Computed properties of Fe3TlGe2 (P6/mmm)

This crystal was built from Fe3GaGe2 (P6/mmm; itself a constructed crystal) by replacing Ga by Tl.

PBEsol: plane-wave DFT (VASP), gave the structure
PET-OMat-S: machine-learned potential, relaxed for itself

Computing times, on virtual CPUs of a shared Intel Xeon server
Method | k-points | One run
PBEsol (VASP) | 9×9×10 | not given
rMS-RPBEl (VASP) | 9×9×10 | not given
r2SCAN (GPAW) | 9×9×10 | 5.1 min on 8 CPUs
PET-OMat-S | n/a | under 1 s on 1 CPU
PBEsol+DMFT (w2dynamics) | 14×12×12 | not given
One run is the wall time to compute the 6-atom cell from scratch, at fixed geometry with those k-points, plus any analysis of its bands, orbitals and charges, which differs between methods. DMFT's k-points and times are for primitive cells, which can have fewer atoms, and one run covers its bands and all the iterations of its loop.

The anisotropy is the energy with the spins across an axis, as a mean over such directions, less that with them along it. Here that axis is the crystal's main axis of symmetry. It is the spin-orbit part alone, with no dipolar or shape energy, for a perfectly ordered crystal at 0 K, from the magnetic force theorem on a finer k-mesh than the one listed (in the first method, 14×14×17). In tests on 17 metals, PBEsol gave the measured sign for 16, but came within a factor of two for only 10. Bulk Fe3TlGe2 was computed with parallel spins. At its relaxed geometry under PBEsol, the lower of two antiparallel starts ends about 20 meV per magnetic atom lower, so the moment, gap and stability given are not the ground state's.

The crystal is hexagonal (P6/mmm). Its primitive cell in extended XYZ format, in Å:
6
Lattice="5.182 0 0 -2.591 4.4877 0 0 0 3.8635" pbc="T T T"
Fe 2.591 0 0
Fe 1.295 2.244 0
Fe -1.295 2.244 0
Tl 0 0 0
Ge 0 2.992 1.932
Ge 2.591 1.496 1.932

At 0 K, PET-OMat-S finds no imaginary vibration in a supercell of 48 atoms.

Property | Method and value
Formation energy (eV/atom) | PBEsol gives −0.031, PET-OMat-S gives 0.032
Spin moment per atom (μB) | PBEsol gives 0.71
Volume per atom (Å³) | PBEsol gives 14.97, PET-OMat-S gives 15.79
Magnetocrystalline anisotropy (positive for an easy axis), in meV/atom | PBEsol gives −0.179

It has no band gap in PBEsol, and the states at the Fermi level are mainly Fe d. In GPAW, PBEsol gives a magnetocrystalline anisotropy (positive for an easy axis) of −0.157 meV/atom. r2SCAN in the program GPAW disagrees on the spin moment per atom, giving 1.06 μB. Dynamical mean-field theory (PBEsol+DMFT in w2dynamics; U = 6.6 eV and J = 0.82 eV on Fe d) describes the paramagnet at 600 K. Such results depend on U and J. The paramagnet is a metal whose quasiparticles are damped, so its mass enhancement is rough. It has a mass enhancement of 3.0 and unscreened d moments of up to 1.2 μB.